Relaxed structures from a DFT study of an O vacancy near the interface of amorphous Al2O3 on amorphous In3GaZn2O8

They can include metastable forms and reference structures, such as a clean host or a free molecule. Learned potentials proposed many of the starting structures, and made any amorphous part.

A periodic cell (Al52Ga10In30O157Zn20, charge +1, net moment 1 μB), relaxed in HSE06:
269
Lattice="11 0 0 0 11 0 0 0 26.1985" pbc="T T T"
O 7.498 9.439 0.241
O 0.333 10.117 0.187
In 8.303 3.492 0.293
In 2.54 3.777 0.588
O 5.566 7.119 0.595
Zn 3.538 0.39 0.734
Zn 6.841 0.177 0.817
Ga 5.726 5.236 1.034
O 9.227 5.171 0.997
In 3.491 7.453 1.046
In 9.34 9.123 1.102
O 5.946 3.175 1.151
O 1.334 7.748 1.156
O 3.85 5.213 1.397
In 0.066 6.067 1.37
Zn 0.028 2.521 1.533
O 9.171 2.272 1.713
O 3.24 9.714 1.683
O 3.275 2.078 1.897
Zn 1.306 9.731 1.923
O 1.035 4.024 2.258
O 9.336 7.523 2.435
O 5.795 0.11 2.469
O 0.822 0.859 2.511
O 8.769 10.543 2.577
Zn 8.414 5.72 2.667
In 5.295 2.134 2.789
O 6.472 5.632 2.78
O 3.941 7.298 3.098
Ga 10.286 0.185 3.382
Ga 2.294 1.584 3.422
Zn 4.121 5.207 3.384
Zn 8.825 2.742 3.528
In 4.276 9.53 3.468
O 0.48 6.54 3.564
O 0.141 9.498 3.576
O 7.107 1.985 3.938
O 9.386 4.523 3.999
Zn 2.245 7.14 4.073
Ga 10.113 7.762 4.122
O 3.49 0.415 4.247
O 4.655 3.519 4.243
O 6.077 8.951 4.245
In 7.23 10.705 4.167
In 0.611 4.488 4.278
O 9.956 1.453 4.62
In 6.399 6.925 4.576
O 1.727 2.618 4.836
O 2.651 5.353 4.8
O 2.813 8.76 5.006
O 8.484 7.177 5.059
Zn 1.073 9.567 5.303
In 6.304 2.914 5.613
O 6.797 5.028 5.694
O 8.642 10.168 5.771
O 6.235 0.515 5.93
O 10.804 8.147 5.885
Zn 4.241 0.536 6.017
In 8.919 5.058 6.018
In 3.173 3.863 6.061
O 0.05 4.909 6.237
O 5.199 7.013 6.354
In 9.137 1.053 6.515
Zn 1.132 1.648 6.483
O 4.553 2.391 6.696
O 8.124 2.986 6.711
In 3.7 8.239 6.804
O 1.234 10.688 6.821
Zn 0.35 6.612 7.028
In 8.838 8.415 6.962
Zn 5.861 5.481 7.356
O 4.231 10.128 7.478
O 10.607 1.931 7.569
O 2.082 2.971 7.614
O 9.312 6.444 7.635
O 1.863 7.803 7.844
In 6.435 10.701 7.829
O 4.222 4.743 8.141
O 7.158 8.813 8.237
Ga 0.912 9.514 8.168
O 8.185 0.742 8.411
In 3.867 2.619 8.694
O 10.209 9.076 8.726
In 7.983 2.896 8.821
O 6.889 4.756 8.928
In 0.402 2.995 9.111
O 5.379 0.961 9.195
Zn 8.67 5.689 9.297
In 3.81 10.531 9.578
O 9.58 3.978 9.665
O 1.803 9.694 9.797
O 2.737 1.276 9.865
Zn 2.22 7.625 9.857
In 4.93 5.158 10.115
O 1.787 3.83 10.347
In 6.744 8.403 10.299
O 4.607 8.792 10.275
In 8.951 0.161 10.359
O 10.596 1.391 10.436
Ga 10.217 8.15 10.397
O 8.6 7.239 10.491
O 4.563 3.189 10.65
O 0.558 6.954 10.651
Zn 1.174 0.351 10.794
O 7.812 2.06 10.772
O 3.245 6.35 10.888
Zn 5.921 1.749 10.975
O 7.236 10.287 10.993
O 6.068 6.505 11.162
Ga 2.84 2.759 11.496
O 10.118 9.609 11.559
In 9.297 3.005 11.846
In 1.443 5.372 11.836
In 4.431 7.581 12.134
Zn 7.929 6.362 12.191
O 1.991 1.31 12.305
O 10.896 4.038 12.433
O 7.991 4.525 12.629
O 5.349 1.19 12.722
O 2.936 4.129 12.746
Zn 6.202 10.481 12.719
O 6.104 8.569 12.773
O 9.979 1.454 13.326
Ga 9.968 9.011 13.322
O 8.672 7.67 13.458
In 2.465 9.479 13.641
Ga 0.8 1.432 13.668
O 0.63 8.375 13.797
O 3.439 7.537 13.92
O 0.945 5.667 14.028
Ga 5.876 2.062 14.23
O 5.678 3.899 14.226
Al 10.98 4.234 14.164
Al 7.54 4.201 14.299
Zn 3.844 4.496 14.316
O 7.681 2.413 14.523
In 7.099 8.442 14.614
O 1.297 10.953 14.611
O 6.567 10.476 14.688
O 0.943 2.894 14.761
O 9.465 9.953 14.85
O 9.455 4.506 15.017
Al 0.743 7.08 14.974
In 9.117 1.069 15.245
O 7.285 5.699 15.357
O 3.046 9.36 15.716
Al 3.638 7.628 15.822
O 5.25 1.541 15.936
O 4.047 5.76 15.862
O 10.192 7.235 15.867
Al 8.974 5.944 15.973
O 5.611 7.663 15.95
O 1.936 6.873 16.217
Al 6.198 0.054 16.291
O 3.008 3.516 16.29
Al 9.764 8.951 16.308
Al 1.809 10.504 16.284
Al 5.76 5.833 16.387
Al 1.215 2.637 16.528
O 8.074 8.454 16.623
O 10.376 2.067 16.704
Al 2.386 5.182 16.69
O 7.849 0.396 16.85
O 2.039 1.129 16.896
Al 4.531 2.847 16.955
O 0.282 9.694 16.961
O 0.642 4.313 17.071
O 5.728 4.167 17.215
Al 9.765 3.563 17.441
O 5.506 9.841 17.372
O 8.879 5.139 17.541
Al 6.532 8.263 17.494
O 8.025 2.878 17.875
O 3.86 7.752 17.854
O 6.613 6.393 17.965
Al 7.251 4.453 18.122
O 2.583 10.246 18.221
Al 4.089 9.407 18.323
Al 7.904 1.226 18.392
O 2.544 5.309 18.442
O 4.188 2.016 18.45
Al 2.522 1.121 18.713
Al 0.824 9.61 18.688
O 1.411 2.57 18.812
Al 2.705 6.971 18.929
Al 1.101 4.378 19.072
O 6.451 0.599 19.201
O 10.178 3.494 19.23
O 1.314 7.989 19.171
O 6.8 8.542 19.249
O 10.146 9.092 19.302
O 9.316 0.889 19.403
Al 10.877 1.852 19.549
O 0.025 5.742 19.498
O 0.777 0.206 19.569
Al 7.198 6.813 19.689
O 7.474 4.751 19.882
Al 10.652 7.438 19.926
Al 5.038 1.536 19.955
Al 9.415 5.046 20.002
O 8.906 6.813 20.041
O 4.516 9.382 20.131
Al 6.358 9.996 20.301
Al 9.461 10.351 20.279
O 3.335 0.877 20.402
O 3.435 6.792 20.523
O 5.865 2.854 20.938
O 1.849 4.312 20.873
O 5.918 6.411 20.873
O 7.951 10.204 21.085
O 0.424 1.909 21.285
Al 6.092 4.661 21.299
Al 4.805 7.785 21.267
O 5.537 0.375 21.417
Al 0.922 0.194 21.464
Al 3.761 10.476 21.488
Al 2.937 5.508 21.608
O 0.13 7.435 21.639
O 2.046 9.833 21.564
O 9.747 4.677 21.717
O 10.386 10.409 21.753
O 6.141 8.793 21.959
Al 1.382 3.103 22.062
O 4.344 4.583 22.2
Al 6.411 1.722 22.252
Al 1.678 8.159 22.389
Al 0.133 5.77 22.545
O 3.613 8.291 22.562
O 8.099 2.164 22.69
Al 7.548 9.515 22.651
O 7.136 4.786 22.814
O 1.913 6.329 22.773
Al 8.7 3.895 22.901
O 2.758 2.399 22.972
O 0.682 4.076 23.289
O 3.929 10.902 23.315
O 0.967 0.417 23.447
Al 10.442 9.988 23.442
Al 4.114 3.4 23.5
O 8.973 8.868 23.478
O 7.015 10.983 23.635
O 5.551 2.365 23.681
Al 2.602 0.871 23.871
O 0.721 8.796 23.874
O 10.11 5.964 23.968
O 5.006 6.426 24.084
Al 8.324 1.224 24.221
Al 6.539 5.715 24.224
Al 4.104 7.872 24.183
Al 5.355 10.755 24.353
O 9.27 3.509 24.548
Al 9.283 7.379 24.46
O 9.769 0.287 24.562
O 7.567 7.062 24.816
O 5.34 9.055 24.81
Al 10.973 4.062 24.878
Al 0.454 0.694 25.332
O 3.986 3.393 25.279
O 2.786 8.034 25.332
O 2.276 0.749 25.553
O 7.417 1.754 25.648
Al 5.655 2.582 25.592
O 6.562 4.562 25.572
Al 0.988 8.443 25.634
O 5.149 0.739 25.826
O 0.332 2.438 25.783
Al 6.522 8.153 25.779
O 10.219 7.829 25.882
O 1.019 5.005 25.967

A periodic cell (Al52Ga10In30O157Zn20, charge +1, net moment 1 μB), relaxed in HSE06:
269
Lattice="11 0 0 0 11 0 0 0 26.1985" pbc="T T T"
O 7.533 9.473 0.246
O 0.321 10.065 0.205
In 8.243 3.523 0.388
In 2.583 3.758 0.65
O 5.532 7.186 0.605
Zn 6.909 0.233 0.779
Zn 3.593 0.346 0.761
O 9.251 5.164 1.013
Ga 5.742 5.305 1.033
O 5.996 3.204 1.133
In 3.466 7.467 1.079
O 1.314 7.719 1.135
In 9.379 9.097 1.07
O 3.873 5.225 1.412
In 0.101 6.02 1.403
Zn 0.062 2.423 1.598
O 9.193 2.254 1.695
O 3.276 9.674 1.73
O 3.312 2.042 1.912
Zn 1.339 9.711 1.942
O 1.065 3.967 2.273
O 5.866 0.132 2.427
O 9.466 7.496 2.399
O 0.878 0.798 2.555
O 8.875 10.495 2.585
O 6.545 5.669 2.739
Zn 8.486 5.722 2.708
In 5.366 2.136 2.765
O 3.933 7.268 3.133
Zn 4.134 5.175 3.41
Ga 10.352 0.095 3.482
Ga 2.355 1.541 3.461
Zn 8.892 2.715 3.521
In 4.281 9.443 3.55
O 0.573 6.498 3.599
O 0.269 9.447 3.643
O 7.176 1.974 3.929
O 9.459 4.495 4.013
Ga 10.218 7.742 4.102
In 7.282 10.704 4.128
O 4.737 3.509 4.188
Zn 2.318 7.099 4.245
O 6.148 8.941 4.199
O 3.524 0.335 4.264
In 0.665 4.431 4.304
In 6.456 6.907 4.54
O 10.051 1.478 4.603
O 2.677 5.273 4.83
O 1.79 2.566 4.888
O 8.556 7.147 4.995
O 2.939 8.683 5.199
Zn 1.195 9.495 5.399
In 6.34 2.888 5.602
O 8.812 10.175 5.619
O 6.89 4.989 5.66
O 10.848 8.106 5.895
Zn 4.363 0.526 5.982
O 6.38 0.52 5.961
In 8.982 4.983 6.042
In 3.148 3.862 6.183
O 5.217 6.925 6.235
O 0.119 4.853 6.281
In 9.178 1.063 6.468
Zn 1.205 1.579 6.538
O 4.545 2.383 6.609
O 8.134 2.951 6.762
In 8.883 8.398 6.816
O 1.263 10.642 6.911
Zn 0.386 6.575 7.046
In 3.887 8.191 7.041
Zn 5.891 5.456 7.28
O 10.636 1.991 7.51
O 4.387 10.233 7.475
O 9.36 6.423 7.636
O 2.149 2.839 7.755
O 1.804 7.756 7.865
In 6.509 10.754 7.93
O 7.226 8.76 8.024
O 4.202 4.711 8.054
Ga 0.972 9.462 8.255
O 8.392 0.565 8.389
In 4.022 2.539 8.691
O 10.229 9.176 8.828
O 5.966 1.678 8.909
In 7.786 2.754 8.855
O 6.831 4.824 8.925
In 0.389 2.995 9.111
Zn 8.659 5.582 9.231
O 4.407 8.004 9.161
In 3.991 10.106 9.563
O 9.441 3.819 9.712
Zn 2.282 7.49 9.798
O 3.326 1 9.926
In 6.522 8.152 9.893
O 1.924 9.611 9.881
In 4.867 5.192 10.002
In 9.336 0.087 10.151
O 5.995 10.175 10.198
O 10.954 1.286 10.346
O 1.791 3.802 10.404
O 8.486 7.194 10.396
Ga 10.132 8.068 10.353
O 0.514 6.93 10.627
Zn 1.616 0.45 10.706
O 4.601 3.251 10.695
Zn 5.949 1.508 10.897
O 7.976 1.637 10.877
O 3.211 6.304 11.003
O 6.013 6.492 11.192
O 9.817 9.53 11.517
Ga 2.984 2.923 11.601
In 1.347 5.361 11.842
In 9.197 2.945 11.882
Zn 7.906 6.357 12.12
O 2.147 1.434 12.323
O 10.816 3.998 12.425
In 4.451 7.137 12.44
O 7.934 4.526 12.608
O 5.291 1.252 12.706
O 2.944 4.281 12.838
O 5.815 8.629 12.796
Zn 5.415 10.426 12.982
O 10.023 1.437 13.31
Ga 9.86 9.023 13.307
O 8.527 7.708 13.412
Ga 0.846 1.487 13.597
In 2.417 9.472 13.643
O 0.55 8.422 13.752
O 0.803 5.718 13.97
O 3.286 7.507 14.013
Ga 5.882 2.079 14.229
O 5.651 3.915 14.248
Al 10.912 4.244 14.151
Al 7.509 4.231 14.297
O 7.687 2.428 14.459
Zn 3.781 4.4 14.48
O 1.305 0.003 14.575
In 7.02 8.516 14.595
O 0.938 2.937 14.731
O 6.38 10.499 14.717
O 9.382 9.973 14.828
Al 0.691 7.117 14.943
O 9.393 4.524 15.013
In 9.127 1.099 15.215
O 7.237 5.729 15.35
O 2.991 9.374 15.715
O 10.129 7.282 15.822
O 5.236 1.592 15.944
O 4 5.795 15.935
Al 3.563 7.642 15.897
O 5.559 7.694 15.945
Al 8.924 5.981 15.963
O 1.85 6.879 16.219
Al 6.148 0.096 16.342
O 3.001 3.547 16.28
Al 9.711 8.992 16.301
Al 1.779 10.549 16.272
Al 5.725 5.87 16.406
Al 1.182 2.661 16.499
O 8.019 8.5 16.603
O 10.356 2.104 16.665
Al 2.322 5.208 16.724
O 7.828 0.432 16.814
O 2.018 1.17 16.887
O 0.24 9.741 16.936
Al 4.521 2.881 16.982
O 0.624 4.334 17.035
O 5.711 4.199 17.225
Al 9.75 3.598 17.419
O 5.455 9.861 17.391
O 8.859 5.178 17.531
Al 6.495 8.294 17.496
O 8.016 2.913 17.845
O 3.794 7.778 17.865
O 6.586 6.433 17.96
Al 7.236 4.482 18.122
O 2.551 10.285 18.206
Al 7.894 1.261 18.369
Al 4.044 9.431 18.351
O 4.17 2.055 18.467
O 2.507 5.329 18.467
Al 2.502 1.158 18.725
Al 0.793 9.651 18.675
O 1.397 2.607 18.82
Al 2.661 6.99 18.968
Al 1.071 4.4 19.113
O 6.431 0.64 19.154
O 10.174 3.527 19.198
O 1.286 8.035 19.168
O 6.774 8.571 19.244
O 10.116 9.13 19.28
O 9.306 0.926 19.379
O 0.001 5.79 19.45
O 0.758 0.24 19.565
Al 10.862 1.887 19.562
Al 7.171 6.844 19.697
O 7.463 4.79 19.87
Al 10.624 7.476 19.917
Al 5.04 1.582 19.979
Al 9.397 5.082 19.965
O 8.884 6.849 20.03
O 4.486 9.403 20.134
Al 6.335 10.031 20.289
Al 9.448 10.393 20.269
O 3.314 0.916 20.405
O 3.392 6.818 20.556
O 1.8 4.353 20.915
O 5.89 6.433 20.874
O 5.879 2.878 20.968
O 7.933 10.251 21.056
O 0.414 1.935 21.29
Al 6.095 4.679 21.329
Al 4.786 7.81 21.294
O 5.534 0.412 21.38
Al 0.919 0.221 21.477
O 2.039 9.855 21.55
Al 3.752 10.518 21.481
O 9.803 4.67 21.634
O 0.111 7.461 21.627
Al 2.906 5.537 21.657
O 10.373 10.443 21.744
O 6.124 8.839 21.949
Al 1.34 3.132 22.1
O 4.322 4.609 22.217
Al 6.479 1.72 22.301
Al 1.658 8.188 22.391
Al 0.072 5.788 22.526
O 3.585 8.307 22.579
Al 7.513 9.613 22.643
O 8.136 2.327 22.69
O 7.143 4.885 22.831
O 1.845 6.342 22.81
O 2.725 2.446 23.018
Al 8.787 4.136 22.985
O 0.602 4.083 23.338
O 3.943 10.946 23.286
O 0.984 0.442 23.433
Al 10.398 10.014 23.432
Al 4.111 3.424 23.517
O 8.926 8.923 23.461
O 6.991 0.113 23.551
O 5.551 2.407 23.685
O 9.764 5.909 23.759
Al 2.615 0.884 23.88
O 0.696 8.83 23.859
O 4.96 6.465 24.082
Al 6.503 5.786 24.234
Al 4.095 7.931 24.206
Al 8.52 1.532 24.251
Al 5.376 10.826 24.328
Al 9.195 7.403 24.407
O 9.795 0.335 24.562
O 9.316 3.375 24.6
O 7.504 7.138 24.832
O 5.339 9.124 24.804
Al 0.05 3.842 24.967
Al 0.5 0.6 25.349
O 3.988 3.4 25.3
O 2.771 8.061 25.341
O 2.318 0.615 25.551
O 7.433 1.802 25.638
Al 5.663 2.593 25.584
O 6.571 4.64 25.581
Al 0.972 8.418 25.616
O 5.164 0.772 25.821
O 0.426 2.319 25.843
O 10.215 7.784 25.787
Al 6.497 8.23 25.808
O 1.007 4.928 25.979

A periodic cell (Al52Ga10In30O157Zn20), relaxed in HSE06:
269
Lattice="11 0 0 0 11 0 0 0 26.1985" pbc="T T T"
O 7.539 9.464 0.248
O 0.33 10.062 0.21
In 8.259 3.515 0.37
In 2.58 3.763 0.644
O 5.549 7.175 0.615
Zn 6.918 0.218 0.81
Zn 3.588 0.349 0.77
O 9.244 5.164 1.024
Ga 5.746 5.289 1.043
O 5.985 3.194 1.135
In 3.482 7.468 1.095
O 1.327 7.715 1.147
In 9.386 9.104 1.08
O 3.872 5.227 1.411
In 0.094 6.024 1.399
Zn 0.06 2.435 1.6
O 9.19 2.262 1.704
O 3.271 9.68 1.743
O 3.297 2.05 1.907
Zn 1.336 9.716 1.953
O 1.056 3.984 2.272
O 5.854 0.131 2.441
O 9.448 7.5 2.401
O 0.867 0.811 2.563
O 8.853 10.512 2.578
Zn 8.467 5.729 2.715
In 5.352 2.135 2.772
O 6.529 5.666 2.755
O 3.934 7.275 3.148
Zn 4.128 5.183 3.416
Ga 10.33 0.113 3.48
Ga 2.342 1.567 3.465
Zn 8.876 2.728 3.528
O 0.559 6.513 3.6
O 0.239 9.458 3.628
In 4.269 9.466 3.569
O 7.162 1.985 3.938
O 9.438 4.507 4.024
Ga 10.192 7.746 4.105
O 4.731 3.517 4.174
O 6.131 8.955 4.223
In 7.263 10.722 4.155
O 3.526 0.374 4.265
In 0.647 4.449 4.305
Zn 2.306 7.114 4.251
O 10.032 1.489 4.608
In 6.426 6.915 4.567
O 2.665 5.289 4.827
O 1.772 2.596 4.885
O 8.53 7.161 4.996
O 2.912 8.714 5.19
Zn 1.161 9.51 5.387
In 6.315 2.919 5.606
O 8.794 10.201 5.621
O 6.857 5.019 5.691
O 10.816 8.124 5.885
Zn 4.332 0.584 6.001
O 6.351 0.555 5.977
In 8.959 4.994 6.057
In 3.109 3.919 6.224
O 5.156 6.931 6.242
O 0.106 4.883 6.278
In 9.159 1.083 6.485
Zn 1.171 1.616 6.53
O 4.52 2.446 6.62
O 8.109 2.975 6.76
In 8.859 8.421 6.826
O 1.173 10.679 6.878
Zn 0.353 6.601 7.055
In 3.858 8.237 7.051
Zn 5.85 5.487 7.324
O 10.604 2.067 7.487
O 4.332 10.284 7.476
O 9.332 6.436 7.636
O 2.121 2.859 7.752
O 1.762 7.794 7.841
O 7.172 8.783 7.978
In 6.468 10.799 7.955
O 4.155 4.762 8.105
Ga 0.911 9.497 8.229
O 8.365 0.598 8.406
In 3.991 2.607 8.718
O 10.172 9.178 8.798
O 5.936 1.746 8.918
In 7.759 2.801 8.86
O 6.798 4.858 8.951
In 0.356 3.025 9.119
Zn 8.625 5.614 9.25
O 4.348 8.064 9.16
In 3.946 10.152 9.58
O 9.415 3.852 9.714
Zn 2.209 7.521 9.779
O 1.86 9.66 9.835
O 3.293 1.051 9.929
In 6.507 8.198 9.868
In 4.797 5.268 10.084
O 5.983 10.224 10.125
In 9.273 0.119 10.195
O 10.906 1.301 10.314
Ga 10.093 8.088 10.343
O 1.789 3.814 10.379
O 8.443 7.233 10.384
O 0.456 6.928 10.591
Zn 1.567 0.473 10.684
O 4.573 3.301 10.729
Zn 5.908 1.646 10.916
O 7.938 1.684 10.898
O 3.15 6.374 11.011
O 5.917 6.632 11.179
O 9.804 9.544 11.521
Ga 2.942 2.922 11.624
In 1.346 5.377 11.836
In 9.172 2.984 11.902
Zn 7.784 6.431 12.113
In 4.283 7.695 12.243
O 2.098 1.42 12.303
O 10.845 3.95 12.418
O 7.936 4.588 12.596
O 5.29 1.328 12.726
O 6.023 8.743 12.697
O 2.853 4.235 12.872
Zn 5.596 10.523 12.973
O 9.996 1.436 13.313
Ga 9.875 9.005 13.316
O 8.562 7.676 13.439
In 2.424 9.524 13.456
Ga 0.826 1.492 13.61
O 0.579 8.414 13.749
O 0.754 5.746 13.92
O 3.708 7.015 14.05
Al 10.941 4.236 14.142
Zn 3.991 5.041 14.129
Ga 5.821 2.217 14.237
O 5.673 4.047 14.233
Al 7.541 4.281 14.292
O 7.657 2.472 14.457
O 1.339 10.976 14.513
In 7.013 8.467 14.592
O 6.404 10.457 14.747
O 0.915 2.917 14.764
O 9.412 9.975 14.83
Al 0.7 7.11 14.945
O 9.418 4.518 15.003
In 9.102 1.117 15.216
O 7.287 5.731 15.403
O 2.967 9.228 15.549
O 10.157 7.264 15.85
O 5.231 1.606 15.919
Al 3.629 7.532 15.854
Al 8.973 5.949 15.995
O 5.606 7.658 15.988
O 4.058 5.705 16.131
O 1.901 6.785 16.155
Al 1.807 10.461 16.183
Al 6.142 0.104 16.332
Al 9.727 8.977 16.29
O 2.938 3.464 16.419
Al 1.228 2.623 16.528
Al 5.778 5.823 16.467
O 8.047 8.504 16.62
O 10.363 2.054 16.691
Al 2.388 5.138 16.74
O 7.817 0.439 16.813
O 2.003 1.071 16.861
O 0.28 9.68 16.907
Al 4.508 2.882 16.979
O 0.596 4.293 17.091
O 5.771 4.135 17.266
Al 9.8 3.563 17.445
O 5.471 9.858 17.397
Al 6.53 8.285 17.5
O 8.895 5.14 17.562
O 8.068 2.878 17.896
O 3.813 7.755 17.871
O 6.63 6.405 18.001
Al 7.28 4.433 18.156
O 2.588 10.219 18.175
Al 7.923 1.225 18.38
O 4.203 1.978 18.445
Al 4.083 9.391 18.366
O 2.498 5.306 18.492
Al 0.823 9.605 18.639
Al 2.527 1.095 18.679
O 1.421 2.546 18.801
Al 2.686 6.961 18.965
Al 1.068 4.36 19.09
O 6.471 0.605 19.191
O 10.209 3.485 19.239
O 1.305 7.998 19.171
O 6.797 8.557 19.257
O 10.138 9.09 19.265
O 9.337 0.873 19.383
Al 10.895 1.834 19.546
O 0.012 5.755 19.48
O 0.793 0.183 19.551
Al 7.197 6.828 19.71
O 7.49 4.75 19.906
Al 10.648 7.445 19.921
Al 5.053 1.543 19.966
Al 9.416 5.05 19.987
O 8.903 6.823 20.06
O 4.516 9.372 20.155
Al 6.364 10.008 20.305
Al 9.472 10.341 20.267
O 3.334 0.868 20.393
O 3.415 6.793 20.561
O 1.818 4.307 20.911
O 5.915 6.412 20.89
O 5.877 2.854 20.965
O 7.962 10.217 21.077
O 0.445 1.883 21.281
Al 6.114 4.657 21.329
Al 4.806 7.783 21.307
Al 0.949 0.173 21.444
O 5.551 0.386 21.402
Al 3.776 10.49 21.488
Al 2.918 5.5 21.642
O 0.134 7.435 21.635
O 2.07 9.819 21.567
O 9.806 4.644 21.665
O 10.407 10.394 21.736
O 6.146 8.813 21.975
Al 1.355 3.091 22.092
O 4.337 4.585 22.222
Al 6.471 1.711 22.289
Al 1.681 8.149 22.399
Al 0.091 5.758 22.536
O 3.605 8.27 22.594
O 8.134 2.282 22.694
Al 7.542 9.579 22.661
O 7.155 4.848 22.842
O 1.868 6.303 22.808
O 2.74 2.404 23.014
Al 8.781 4.064 22.98
O 0.625 4.042 23.334
O 3.958 10.915 23.299
O 0.984 0.4 23.446
Al 10.441 9.999 23.432
Al 4.116 3.396 23.517
O 8.961 8.905 23.475
O 7.025 0.083 23.586
O 5.559 2.379 23.691
O 9.83 5.902 23.8
Al 2.618 0.847 23.879
O 0.719 8.794 23.87
O 4.985 6.443 24.101
Al 8.471 1.44 24.247
Al 6.529 5.766 24.241
Al 4.114 7.905 24.219
Al 5.389 10.804 24.343
Al 9.231 7.389 24.423
O 9.799 0.31 24.565
O 9.313 3.365 24.599
O 7.53 7.122 24.834
O 5.355 9.102 24.813
Al 0.044 3.842 24.957
O 3.993 3.388 25.299
Al 0.5 0.599 25.354
O 2.791 8.048 25.355
O 2.319 0.614 25.556
Al 5.662 2.572 25.595
O 6.588 4.628 25.593
Al 0.989 8.407 25.63
O 7.432 1.78 25.654
O 5.165 0.754 25.83
O 0.42 2.318 25.846
O 10.23 7.778 25.816
Al 6.517 8.21 25.812
O 1.004 4.925 25.975
